Relaxed structures: Pnma Li3PO4(110) on Pna21 MgSiN2(120)

1 cell of Li3PO4(110) on 1 of MgSiN2(120), with [001] along [001]; the film is strained by +2.5% and +2.0% in the plane and −1.6% along its normal. The learned potential PET-MAD placed the film on the substrate, for up to three pairs of terminations. DFT then relaxed up to 6 Å on each side of the interface, with the rest of the substrate held and the rest of the film rigid, and the same atoms of each slab alone.

The interface (42 Li, 28 Mg, 56 N, 56 O, 14 P and 28 Si atoms), relaxed in r2SCAN+rVV10:
224
Lattice="4.9739 0 0 0 12.3389 0 0 0 51.2" pbc="T T F"
N 3.157 0.711 6.539
N 2.899 9.668 6.732
N 3.173 3.982 6.903
Mg 4.883 6.845 6.872
Mg 4.889 9.928 6.872
Si 4.661 0.737 7.091
Si 4.768 3.778 7.145
N 2.875 6.804 7.08
N 0.399 2.252 7.51
Mg 2.466 11.441 7.527
Mg 2.424 2.225 7.592
N 0.701 5.089 7.6
Si 2.45 5.313 7.732
Si 2.456 8.383 7.713
N 0.426 11.732 7.811
N 0.693 8.348 7.96
N 3.179 8.498 9.33
N 2.852 5.16 9.45
Si 4.892 8.528 9.506
Si 4.906 11.593 9.527
Mg 4.954 2.258 9.641
Mg 4.963 5.429 9.609
N 3.19 11.806 9.587
N 2.855 2.281 9.758
N 0.39 10.07 10.217
N 0.701 0.533 10.402
Mg 2.477 6.977 10.443
Mg 2.49 10.062 10.441
Si 2.433 0.73 10.482
Si 2.424 3.819 10.483
N 0.393 7.195 10.558
N 0.692 3.832 10.705
N 3.18 4.025 12.029
N 2.87 0.667 12.189
Si 4.909 7.111 12.247
Mg 4.971 0.889 12.298
Si 4.909 4.029 12.252
Mg 4.971 10.129 12.275
N 3.18 7.307 12.352
N 2.87 10.126 12.522
N 0.383 5.571 12.964
N 0.694 8.39 13.134
Mg 2.485 2.469 13.188
Mg 2.485 5.568 13.211
Si 2.422 8.586 13.239
Si 2.422 11.668 13.234
N 0.383 2.691 13.298
N 0.694 11.672 13.457
N 3.18 11.878 14.777
N 2.87 8.52 14.937
Si 4.909 2.625 14.995
Mg 4.971 5.643 15.023
Mg 4.971 8.742 15.046
Si 4.909 11.882 15
N 3.18 2.821 15.1
N 2.87 5.64 15.27
N 0.383 1.085 15.712
N 0.694 3.904 15.882
Mg 2.485 10.322 15.936
Mg 2.485 1.082 15.96
Si 2.422 4.1 15.988
Si 2.422 7.182 15.982
N 0.383 10.544 16.046
N 0.694 7.186 16.205
N 3.18 7.391 17.525
N 2.87 4.034 17.685
Si 4.909 7.396 17.748
Si 4.909 10.477 17.743
Mg 4.971 1.157 17.771
Mg 4.971 4.256 17.794
N 3.18 10.674 17.848
N 2.87 1.154 18.018
N 0.383 8.938 18.46
N 0.694 11.756 18.63
Si 2.422 2.696 18.731
Mg 2.485 5.836 18.684
Mg 2.485 8.935 18.708
Si 2.422 11.953 18.736
N 0.383 6.058 18.794
N 0.694 2.7 18.953
N 3.181 2.901 20.266
N 2.873 11.862 20.427
Si 4.91 2.901 20.492
Si 4.922 5.982 20.514
Mg 0.001 8.977 20.541
Mg 4.962 12.072 20.541
N 3.184 6.163 20.614
N 2.876 8.978 20.756
N 0.378 4.434 21.238
Mg 2.463 1.321 21.369
Mg 2.481 4.414 21.425
N 0.701 7.247 21.425
N 0.372 1.551 21.496
Si 2.424 7.46 21.47
Si 2.408 10.518 21.47
N 0.69 10.533 21.661
N 3.179 10.685 23.011
Si 4.903 1.452 23.187
N 2.911 7.363 23.196
N 3.163 1.667 23.282
Si 4.93 10.69 23.256
Mg 4.938 4.515 23.367
Mg 4.964 7.655 23.497
N 2.901 4.46 23.601
Si 2.194 5.993 23.912
N 0.374 12.283 23.861
N 0.665 2.742 24.062
Si 2.336 2.891 24.105
Mg 2.421 12.235 24.057
Mg 2.411 9.172 24.177
N 0.402 9.459 24.334
N 0.686 6.036 24.484
Li 4.875 12.208 25.747
O 2.765 2.686 25.834
Li 4.959 2.867 25.908
O 2.955 0.168 25.96
P 2.362 1.369 26.695
Li 2.949 4.508 26.697
O 0.834 1.292 26.752
O 4.786 4.354 27.001
O 2.963 1.501 28.087
O 1.988 4.534 28.304
P 0.435 4.482 28.387
Li 0.496 7.507 28.43
Li 4.925 1.476 28.452
O 2.371 7.756 28.633
O 2.397 10.3 28.572
Li 0.51 10.498 28.575
O 4.91 5.782 29.068
Li 2.938 3.111 29.237
O 0.02 3.24 29.211
Li 2.907 6.013 29.208
O 4.495 9.01 29.198
Li 2.449 12.118 29.202
P 2.931 9.037 29.27
O 0.412 12.24 29.459
O 2.501 9.069 30.767
Li 0.445 9.114 30.943
O 3.325 12.247 30.918
P 4.874 12.232 30.928
Li 4.908 5.923 31.023
Li 4.893 2.954 31.061
O 2.91 5.682 31.137
O 2.895 3.14 31.178
O 0.414 1.164 31.644
O 0.419 10.964 31.634
Li 2.4 1.359 31.82
Li 2.943 7.527 31.847
Li 2.44 10.726 31.791
O 0.839 4.428 31.861
P 2.386 4.43 31.869
O 4.938 7.627 32.067
O 2.894 4.436 33.328
Li 4.888 4.535 33.55
P 0.473 7.631 33.526
O 2.02 7.632 33.534
Li 0.42 1.334 33.603
Li 0.459 10.702 33.572
O 2.435 1.09 33.732
O 2.457 10.871 33.752
O 4.926 6.363 34.239
O 4.942 8.921 34.222
Li 2.402 2.921 34.423
Li 2.906 6.121 34.371
Li 2.945 9.094 34.398
P 2.959 12.163 34.446
O 4.506 12.164 34.439
O 0.408 3.021 34.645
O 2.45 12.168 35.905
O 3.327 3.025 36.112
P 4.874 3.025 36.103
Li 0.458 12.268 36.129
Li 4.887 6.096 36.15
Li 4.928 9.069 36.182
O 2.891 6.266 36.332
O 2.908 8.823 36.31
O 0.425 1.76 36.818
O 0.402 4.317 36.799
Li 2.44 1.514 36.947
Li 2.4 4.487 36.976
O 0.839 7.556 37.017
P 2.386 7.558 37.025
Li 2.943 10.655 37.003
O 4.938 10.755 37.224
O 2.894 7.564 38.484
Li 0.459 1.491 38.729
Li 4.888 7.663 38.706
P 0.473 10.759 38.683
O 2.02 10.76 38.69
Li 0.42 4.462 38.759
O 2.457 1.66 38.908
O 2.435 4.218 38.889
O 4.918 9.5 39.397
O 4.938 12.044 39.381
Li 2.413 6.058 39.538
Li 2.929 9.269 39.495
P 2.962 2.947 39.601
O 4.507 2.949 39.608
Li 2.942 12.219 39.553
O 0.363 6.119 39.733
O 2.448 2.946 41.066
P 4.896 6.159 41.225
O 3.332 6.173 41.283
Li 4.892 9.197 41.304
Li 4.927 12.184 41.328
Li 0.398 3.062 41.354
O 2.897 9.401 41.444
O 2.89 11.938 41.461
Li 2.334 4.678 41.828
O 0.464 7.452 41.848
O 0.463 4.909 41.928
Li 2.333 7.672 41.925
Li 2.895 1.414 42.156
O 0.834 10.656 42.179
P 2.384 10.663 42.181
O 4.947 1.491 42.399
O 2.908 10.654 43.624
Li 4.831 10.838 43.77
P 0.406 1.486 43.898
O 1.979 1.501 43.943
Li 2.954 12.295 44.502
O 4.869 0.188 44.554
O 4.829 2.715 44.608
Li 3.037 2.799 44.709

The strained slab of Pnma Li3PO4(110) alone (42 Li, 56 O and 14 P atoms), relaxed in r2SCAN+rVV10:
112
Lattice="4.9739 0 0 0 12.3389 0 0 0 32" pbc="T T F"
Li 4.799 0.049 6.506
O 3.006 0.145 6.643
O 2.958 2.668 6.703
Li 4.875 2.898 6.742
O 0.873 1.349 7.304
P 2.447 1.368 7.357
Li 2.988 4.353 7.488
O 4.909 4.534 7.644
O 2.873 1.361 8.856
Li 4.928 1.434 9.087
P 0.465 4.523 9.086
O 2.017 4.53 9.084
Li 0.515 7.516 9.331
O 2.384 7.736 9.418
O 2.375 10.276 9.35
Li 0.51 10.519 9.433
O 4.936 3.247 9.806
O 4.929 5.785 9.827
Li 2.898 3.005 9.935
Li 2.454 12.131 9.913
Li 2.932 5.988 9.965
P 2.924 9.028 10.049
O 4.488 9.018 9.986
O 0.396 12.254 10.197
O 2.489 9.056 11.544
Li 4.888 2.958 11.717
Li 0.435 9.127 11.728
O 3.317 12.237 11.666
P 4.863 12.245 11.664
Li 4.9 5.903 11.778
O 2.891 3.132 11.896
O 2.908 5.674 11.881
O 0.4 1.181 12.375
O 0.423 10.978 12.368
Li 2.395 1.344 12.548
Li 2.435 10.71 12.52
O 0.834 4.413 12.589
P 2.381 4.415 12.597
Li 2.939 7.512 12.575
O 4.933 7.612 12.796
O 2.889 4.421 14.056
Li 0.415 1.319 14.331
Li 4.883 4.52 14.278
P 0.468 7.616 14.254
O 2.015 7.617 14.262
Li 0.454 10.687 14.301
O 2.43 1.075 14.461
O 2.452 10.856 14.48
O 4.921 6.348 14.967
O 4.937 8.906 14.95
Li 2.901 6.106 15.1
Li 2.941 9.079 15.127
Li 2.397 2.906 15.152
P 2.954 12.148 15.175
O 4.501 12.149 15.167
O 0.403 3.006 15.373
O 2.445 12.153 16.633
O 3.322 3.01 16.84
P 4.869 3.01 16.832
Li 4.882 6.081 16.879
Li 4.923 9.054 16.91
Li 0.453 12.253 16.857
O 2.903 8.808 17.038
O 2.886 6.251 17.06
O 0.42 1.745 17.546
O 0.397 4.302 17.527
Li 2.435 1.499 17.676
Li 2.395 4.472 17.704
O 0.834 7.541 17.745
Li 2.939 10.639 17.731
P 2.381 7.543 17.754
O 4.933 10.739 17.952
O 2.889 7.549 19.213
Li 4.883 7.648 19.434
P 0.468 10.744 19.411
O 2.015 10.745 19.418
Li 0.454 1.476 19.457
Li 0.415 4.447 19.488
O 2.452 1.645 19.636
O 2.43 4.203 19.617
O 4.914 9.485 20.126
O 4.933 12.029 20.11
Li 2.924 9.254 20.223
P 2.957 2.932 20.33
O 4.502 2.934 20.336
Li 2.408 6.043 20.266
Li 2.938 12.204 20.281
O 0.358 6.104 20.461
O 2.443 2.93 21.794
P 4.891 6.143 21.953
O 3.328 6.157 22.011
Li 4.887 9.182 22.032
Li 0.393 3.046 22.082
Li 4.922 12.169 22.056
O 2.893 9.386 22.172
O 2.885 11.923 22.19
Li 2.329 4.663 22.556
O 0.459 7.436 22.577
O 0.458 4.894 22.656
Li 2.328 7.657 22.653
Li 2.89 1.399 22.884
O 0.83 10.641 22.907
P 2.38 10.648 22.909
O 4.942 1.476 23.128
O 2.903 10.639 24.353
Li 4.827 10.823 24.498
P 0.401 1.47 24.626
O 1.974 1.486 24.672
Li 2.949 12.28 25.231
O 4.864 0.173 25.282
O 4.824 2.699 25.336
Li 3.032 2.784 25.437

The interface (42 Li, 28 Mg, 56 N, 56 O, 14 P and 28 Si atoms), relaxed in r2SCAN+rVV10:
224
Lattice="4.9739 0 0 0 12.3389 0 0 0 51.2" pbc="T T F"
N 3.157 0.711 6.625
N 2.899 9.668 6.819
N 3.173 3.982 6.989
Mg 4.883 6.845 6.958
Mg 4.889 9.928 6.958
Si 4.661 0.737 7.177
Si 4.768 3.778 7.232
N 2.875 6.804 7.166
N 0.399 2.252 7.596
Mg 2.466 11.441 7.614
Mg 2.424 2.225 7.679
N 0.701 5.089 7.686
Si 2.45 5.313 7.818
Si 2.456 8.383 7.799
N 0.426 11.732 7.897
N 0.693 8.348 8.046
N 3.179 8.498 9.417
N 2.852 5.16 9.536
Si 4.892 8.528 9.592
Si 4.906 11.593 9.614
Mg 4.954 2.258 9.728
Mg 4.963 5.429 9.696
N 3.19 11.806 9.673
N 2.855 2.281 9.844
N 0.39 10.07 10.303
N 0.701 0.533 10.489
Mg 2.477 6.977 10.529
Mg 2.49 10.062 10.528
Si 2.433 0.73 10.568
Si 2.424 3.819 10.569
N 0.393 7.195 10.644
N 0.692 3.832 10.792
N 3.18 4.025 12.115
N 2.87 0.667 12.275
Si 4.909 4.029 12.338
Si 4.909 7.111 12.333
Mg 4.971 0.889 12.385
N 3.18 7.307 12.438
Mg 4.971 10.129 12.361
N 2.87 10.126 12.609
N 0.383 5.571 13.05
N 0.694 8.39 13.221
Mg 2.485 2.469 13.274
Mg 2.485 5.568 13.298
Si 2.422 8.586 13.326
Si 2.422 11.668 13.321
N 0.383 2.691 13.384
N 0.694 11.672 13.544
N 3.18 11.878 14.863
N 2.87 8.52 15.023
Si 4.909 2.625 15.081
Mg 4.971 5.643 15.109
Mg 4.971 8.742 15.133
Si 4.909 11.882 15.086
N 3.18 2.821 15.186
N 2.87 5.64 15.357
N 0.383 1.085 15.798
Mg 2.485 1.082 16.046
N 0.694 3.904 15.969
Mg 2.485 10.322 16.022
Si 2.422 4.1 16.074
Si 2.422 7.182 16.069
N 0.383 10.544 16.132
N 0.694 7.186 16.292
N 3.18 7.391 17.611
N 2.87 4.034 17.771
Si 4.909 7.396 17.834
Si 4.909 10.477 17.829
Mg 4.971 1.157 17.857
Mg 4.971 4.256 17.881
N 3.18 10.674 17.934
N 2.87 1.154 18.105
N 0.383 8.938 18.546
N 0.694 11.756 18.717
Si 2.422 2.696 18.817
Mg 2.485 5.836 18.77
Mg 2.485 8.935 18.794
Si 2.422 11.953 18.822
N 0.383 6.058 18.88
N 0.694 2.7 19.04
N 3.181 2.9 20.35
N 2.87 11.868 20.513
Si 4.909 2.89 20.58
Si 4.923 5.972 20.597
Mg 0.004 8.979 20.649
Mg 4.954 12.078 20.619
N 3.187 6.168 20.693
N 2.866 8.985 20.86
N 0.378 4.433 21.319
Mg 2.462 1.331 21.471
Mg 2.479 4.411 21.493
N 0.703 7.221 21.547
Si 2.426 7.456 21.547
N 0.359 1.533 21.575
Si 2.398 10.542 21.561
N 0.681 10.556 21.753
N 3.167 10.727 23.109
Si 4.903 1.469 23.283
N 2.92 7.353 23.281
N 3.172 1.7 23.39
Si 4.923 10.706 23.356
Mg 4.947 4.496 23.455
N 2.917 4.49 23.619
Mg 0.007 7.597 23.621
Si 2.233 5.986 23.988
N 0.339 12.29 23.985
N 0.689 2.766 24.069
Mg 2.383 12.308 24.148
Si 2.334 2.937 24.183
Mg 2.408 9.168 24.16
N 0.418 9.407 24.348
N 0.779 5.975 24.738
Li 4.757 0.156 25.916
O 2.572 2.962 25.938
O 2.66 0.441 26.088
Li 1.528 4.823 26.332
P 2.087 1.697 26.787
O 0.581 1.639 26.881
Li 2.612 11.073 26.916
O 4.468 10.963 27.065
O 2.682 1.832 28.196
Li 4.572 1.618 28.447
O 1.865 5.151 28.382
Li 0.028 7.932 28.402
P 0.044 10.921 28.478
O 1.601 10.928 28.475
O 1.911 7.682 28.612
Li 4.938 4.814 28.663
O 3.989 6.345 29.154
P 2.427 6.367 29.193
O 4.522 9.617 29.172
Li 2.537 0.081 29.303
Li 2.009 3.29 29.25
Li 2.489 9.417 29.27
O 4.525 12.165 29.261
O 0.024 3.166 29.565
O 1.979 6.252 30.679
O 2.882 3.155 30.967
P 4.43 3.159 31.006
Li 4.927 6.265 30.954
Li 4.443 0.089 31.107
Li 4.461 9.465 31.081
O 2.459 9.685 31.203
O 2.442 12.241 31.243
O 4.926 1.886 31.727
O 4.924 4.437 31.72
Li 1.984 4.649 31.84
Li 1.945 1.676 31.869
Li 2.488 7.848 31.896
O 0.383 10.946 31.91
P 1.93 10.944 31.918
O 4.482 7.748 32.117
O 2.439 10.938 33.377
Li 0.003 4.672 33.622
P 0.018 7.744 33.575
O 1.565 7.742 33.583
Li 4.432 10.839 33.599
Li 4.939 1.702 33.652
O 1.98 1.945 33.782
O 2.001 4.503 33.801
O 4.487 6.453 34.271
O 4.47 9.011 34.288
Li 2.49 6.281 34.447
Li 2.451 9.254 34.421
Li 1.947 0.115 34.473
P 2.504 3.211 34.495
O 4.051 3.211 34.488
O 4.926 0.014 34.694
O 1.994 3.206 35.954
O 2.871 0.011 36.161
P 4.418 0.01 36.153
Li 0.002 3.106 36.178
Li 4.472 6.305 36.231
Li 4.432 9.278 36.2
O 2.452 6.551 36.359
O 2.435 9.108 36.381
O 4.92 11.057 36.848
O 4.943 1.275 36.867
Li 1.984 1.521 36.997
Li 1.945 10.887 37.025
Li 2.488 4.72 37.052
O 0.383 7.818 37.066
P 1.93 7.817 37.074
O 4.482 4.62 37.273
O 2.439 7.81 38.534
P 0.018 4.616 38.732
O 1.565 4.614 38.739
Li 0.003 1.544 38.778
Li 4.432 7.711 38.755
Li 4.939 10.913 38.809
O 1.98 11.156 38.938
O 2.001 1.375 38.957
O 4.482 3.329 39.423
O 4.466 5.878 39.451
P 2.505 0.091 39.647
O 4.05 0.069 39.65
Li 2.487 3.158 39.619
Li 2.479 6.072 39.576
Li 1.974 9.328 39.597
O 4.89 9.281 39.869
O 1.974 0.077 41.098
Li 4.956 0.084 41.348
P 4.423 9.191 41.34
Li 4.472 3.177 41.397
Li 4.422 6.111 41.398
O 2.865 9.218 41.4
O 2.45 3.448 41.482
O 2.438 5.969 41.522
Li 1.879 10.764 41.899
Li 1.862 7.651 41.993
O 4.956 7.908 41.968
O 4.958 10.43 42.12
Li 2.494 1.608 42.263
O 0.391 4.699 42.264
P 1.944 4.681 42.262
O 4.444 1.534 42.381
O 2.487 4.681 43.69
O 1.52 1.62 43.829
P 4.965 1.501 43.875
Li 4.388 4.385 43.865
Li 4.548 10.936 43.86
O 4.533 0.174 44.486
O 4.363 2.707 44.619
Li 2.506 2.926 44.62

The strained slab of Pnma Li3PO4(110) alone (42 Li, 56 O and 14 P atoms), relaxed in r2SCAN+rVV10:
112
Lattice="4.9739 0 0 0 12.3389 0 0 0 32" pbc="T T F"
Li 4.413 0.301 6.676
O 2.549 0.516 6.699
O 2.37 3.05 6.84
P 1.949 1.72 7.449
Li 2.358 4.645 7.435
Li 2.525 11.173 7.443
O 0.421 1.595 7.497
O 4.422 10.901 7.632
O 2.473 1.675 8.94
O 1.553 10.863 9.047
Li 4.425 1.609 9.063
P 4.973 10.883 9.059
O 1.962 5.124 9.195
O 1.961 7.647 9.348
Li 0.085 7.907 9.299
Li 0.07 4.798 9.419
O 4.481 9.591 9.79
O 4.474 12.112 9.849
Li 2.45 0.031 9.922
O 4.058 6.342 9.917
Li 2.493 9.441 9.912
Li 1.969 3.139 9.968
P 2.497 6.363 9.977
O 4.943 3.142 10.234
O 2.029 6.275 11.448
Li 4.432 0.073 11.712
P 4.41 3.14 11.685
O 2.863 3.153 11.679
Li 4.943 6.239 11.713
Li 4.438 9.487 11.74
O 2.448 9.682 11.87
O 2.432 12.229 11.904
O 4.914 1.866 12.397
O 4.934 4.416 12.389
Li 1.937 1.675 12.545
Li 1.976 4.647 12.516
Li 2.48 7.846 12.572
O 0.376 10.944 12.586
P 1.923 10.943 12.594
O 4.475 7.746 12.792
O 2.431 10.936 14.053
Li 4.931 1.7 14.328
Li 4.969 4.67 14.298
P 0.01 7.742 14.251
O 1.557 7.74 14.259
Li 4.424 10.837 14.274
O 1.972 1.943 14.457
O 1.993 4.501 14.477
O 4.479 6.452 14.947
O 4.462 9.009 14.964
Li 1.939 0.113 15.149
Li 2.482 6.279 15.123
Li 2.443 9.252 15.097
P 2.496 3.209 15.171
O 4.043 3.209 15.164
O 4.919 0.013 15.37
O 1.986 3.205 16.63
O 2.863 0.009 16.837
P 4.41 0.008 16.828
Li 4.968 3.105 16.854
Li 4.464 6.303 16.907
Li 4.424 9.277 16.875
O 2.444 6.549 17.035
O 2.428 9.107 17.057
O 4.935 1.273 17.543
O 4.912 11.056 17.524
Li 1.976 1.519 17.673
Li 2.48 4.718 17.728
O 0.376 7.816 17.742
Li 1.937 10.886 17.701
P 1.923 7.815 17.75
O 4.475 4.618 17.949
O 2.431 7.808 19.209
P 0.01 4.614 19.408
O 1.557 4.612 19.415
Li 4.424 7.709 19.431
Li 4.969 1.542 19.454
Li 4.931 10.911 19.485
O 1.993 1.373 19.633
O 1.972 11.154 19.614
O 4.474 3.328 20.099
O 4.458 5.876 20.127
P 2.497 0.089 20.323
O 4.042 0.067 20.325
Li 2.479 3.156 20.295
Li 2.471 6.07 20.252
Li 1.967 9.326 20.273
O 4.882 9.28 20.545
O 1.966 0.075 21.774
Li 4.948 0.082 22.024
P 4.415 9.19 22.015
Li 4.465 3.175 22.073
Li 4.414 6.109 22.074
O 2.857 9.216 22.076
O 2.442 3.446 22.158
O 2.43 5.967 22.198
O 4.949 7.906 22.643
Li 1.871 10.762 22.575
Li 1.854 7.649 22.669
O 4.95 10.428 22.796
Li 2.486 1.606 22.939
O 0.383 4.697 22.94
P 1.936 4.679 22.938
O 4.436 1.532 23.057
O 2.479 4.68 24.366
O 1.512 1.618 24.505
Li 4.38 4.383 24.541
Li 4.541 10.934 24.535
P 4.957 1.499 24.551
O 4.526 0.172 25.162
O 4.355 2.705 25.295
Li 2.499 2.924 25.296

The interface (42 Li, 28 Mg, 56 N, 56 O, 14 P and 28 Si atoms), relaxed in r2SCAN+rVV10:
224
Lattice="4.9739 0 0 0 12.3389 0 0 0 51.84" pbc="T T F"
N 3.157 0.711 6.622
N 2.899 9.668 6.815
N 3.173 3.982 6.986
Mg 4.883 6.845 6.954
Mg 4.889 9.928 6.954
Si 4.661 0.737 7.173
Si 4.768 3.778 7.228
N 2.875 6.804 7.162
N 0.399 2.252 7.593
Mg 2.466 11.441 7.61
Mg 2.424 2.225 7.675
N 0.701 5.089 7.683
Si 2.45 5.313 7.814
Si 2.456 8.383 7.795
N 0.426 11.732 7.894
N 0.693 8.348 8.042
N 3.179 8.498 9.413
N 2.852 5.16 9.532
Si 4.892 8.528 9.588
Si 4.906 11.593 9.61
Mg 4.954 2.258 9.724
Mg 4.963 5.429 9.692
N 3.19 11.806 9.67
N 2.855 2.281 9.841
N 0.39 10.07 10.299
N 0.701 0.533 10.485
Mg 2.477 6.977 10.526
Mg 2.49 10.062 10.524
Si 2.433 0.73 10.564
Si 2.424 3.819 10.565
N 0.393 7.195 10.64
N 0.692 3.832 10.788
N 3.18 4.025 12.112
N 2.87 0.667 12.271
Si 4.909 4.029 12.334
Si 4.909 7.111 12.329
Mg 4.971 0.889 12.381
N 3.18 7.307 12.435
Mg 4.971 10.129 12.357
N 2.87 10.126 12.605
N 0.383 5.571 13.047
N 0.694 8.39 13.217
Mg 2.485 2.469 13.271
Mg 2.485 5.568 13.294
Si 2.422 8.586 13.322
Si 2.422 11.668 13.317
N 0.383 2.691 13.38
N 0.694 11.672 13.54
N 3.18 11.878 14.86
N 2.87 8.52 15.019
Si 4.909 2.625 15.077
Mg 4.971 5.643 15.105
Mg 4.971 8.742 15.129
Si 4.909 11.882 15.083
N 3.18 2.821 15.183
N 2.87 5.64 15.353
N 0.383 1.085 15.795
Mg 2.485 1.082 16.042
N 0.694 3.904 15.965
Mg 2.485 10.322 16.018
Si 2.422 4.1 16.07
Si 2.422 7.182 16.065
N 0.383 10.544 16.128
N 0.694 7.186 16.288
N 3.18 7.391 17.608
N 2.87 4.034 17.767
Si 4.909 7.396 17.831
Si 4.909 10.477 17.826
Mg 4.971 1.157 17.853
Mg 4.971 4.256 17.877
N 3.18 10.674 17.931
N 2.87 1.154 18.101
N 0.383 8.938 18.543
N 0.694 11.756 18.713
Si 2.422 2.696 18.813
Mg 2.485 5.836 18.767
Mg 2.485 8.935 18.79
Si 2.422 11.953 18.818
N 0.383 6.058 18.876
N 0.694 2.7 19.036
N 3.178 2.882 20.371
N 2.883 11.881 20.488
Si 4.915 2.899 20.598
Si 4.926 5.992 20.6
Mg 0.002 8.982 20.612
Mg 4.96 12.098 20.607
N 3.191 6.192 20.691
N 2.882 8.989 20.824
N 0.376 4.44 21.332
Mg 2.475 4.46 21.446
Mg 2.485 1.279 21.5
N 0.708 7.255 21.505
Si 2.419 10.535 21.523
N 0.366 1.554 21.641
Si 2.429 7.488 21.561
N 0.701 10.557 21.683
N 3.191 10.745 23.026
Si 4.933 10.692 23.25
N 2.906 7.407 23.291
Si 4.948 1.406 23.368
N 3.202 1.627 23.514
Mg 4.931 4.521 23.532
N 2.893 4.502 23.597
Mg 4.97 7.667 23.561
Si 2.297 2.952 23.939
Si 2.187 6.042 23.996
N 0.398 12.232 24.005
N 0.701 2.748 24.176
N 0.384 9.461 24.333
Mg 2.446 12.16 24.292
Mg 2.454 9.31 24.36
N 0.69 6.058 24.59
Li 4.92 10.866 25.673
O 2.831 10.912 25.827
O 0.8 10.875 27.345
P 2.344 10.894 27.32
O 0.386 4.253 27.479
Li 2.265 4.562 27.452
Li 2.216 1.58 27.58
O 0.366 1.729 27.654
O 2.926 9.659 27.987
O 2.845 12.196 27.98
O 3.234 3.054 28.14
Li 0.376 6.006 28.094
Li 4.822 0.022 28.17
P 4.798 3.046 28.227
Li 4.798 9.507 28.2
O 2.284 6.214 28.366
O 0.243 3.122 29.725
O 4.403 6.297 29.746
P 2.846 6.264 29.794
Li 2.332 3.191 29.904
Li 2.84 9.277 29.879
Li 2.854 12.27 29.973
O 4.862 9.488 30.083
O 4.835 12.03 30.065
O 2.348 7.536 30.53
O 2.376 5.008 30.573
Li 0.311 4.798 30.687
Li 0.361 7.698 30.711
Li 4.807 1.553 30.757
P 0.393 10.774 30.784
O 1.941 10.772 30.769
O 2.798 1.621 30.968
O 4.846 10.769 32.236
O 0.75 1.626 32.443
P 2.297 1.627 32.434
Li 2.31 4.697 32.481
Li 2.351 7.671 32.513
Li 2.855 10.869 32.459
O 0.331 7.425 32.641
O 0.314 4.867 32.663
O 2.822 0.362 33.149
O 2.799 2.918 33.13
Li 4.837 0.116 33.278
Li 4.797 3.088 33.307
O 3.236 6.157 33.348
Li 0.367 9.256 33.334
P 4.783 6.159 33.356
O 2.361 9.356 33.555
O 0.317 6.166 34.815
Li 2.311 6.265 35.037
P 2.87 9.36 35.013
O 4.417 9.361 35.021
Li 2.856 0.093 35.06
Li 2.817 3.063 35.09
O 4.854 0.262 35.239
O 4.832 2.82 35.22
O 2.349 8.093 35.727
O 2.365 10.65 35.709
P 0.382 1.553 35.934
O 1.929 1.554 35.926
Li 4.799 4.65 35.911
Li 0.329 7.85 35.859
Li 0.368 10.823 35.886
O 2.805 4.75 36.132
O 4.846 1.558 37.392
Li 2.855 1.658 37.616
O 0.75 4.754 37.599
P 2.297 4.755 37.591
Li 2.31 7.825 37.638
Li 2.351 10.799 37.669
O 0.314 7.995 37.819
O 0.331 10.553 37.797
O 2.822 3.49 38.305
O 2.799 6.046 38.286
Li 4.837 3.244 38.435
Li 0.367 0.045 38.49
Li 4.797 6.216 38.463
O 3.236 9.285 38.504
P 4.783 9.287 38.513
O 2.361 0.145 38.711
O 0.317 9.294 39.976
P 2.883 0.141 40.161
O 4.428 0.151 40.166
Li 2.843 3.199 40.215
Li 2.802 6.153 40.222
Li 2.32 9.372 40.193
O 4.832 3.375 40.406
O 4.843 5.914 40.362
O 2.371 1.421 40.871
O 2.361 11.223 40.887
Li 4.824 7.746 41.038
Li 0.354 10.992 40.991
Li 0.326 1.619 41.119
O 1.916 4.639 41.133
P 0.36 4.653 41.121
O 2.766 7.809 41.252
O 4.798 4.701 42.56
Li 2.904 4.955 42.686
P 2.323 7.863 42.744
Li 2.276 1.269 42.75
O 0.762 7.855 42.799
Li 2.338 10.87 42.774
O 0.311 11.037 42.92
O 0.396 1.204 42.986
Li 4.783 6.36 43.445
O 2.857 9.159 43.363
Li 4.732 9.347 43.424
O 2.876 6.635 43.481
O 3.273 12.336 43.747
P 4.843 12.304 43.72
O 0.41 12.198 45.143
Li 2.216 12.162 45.246
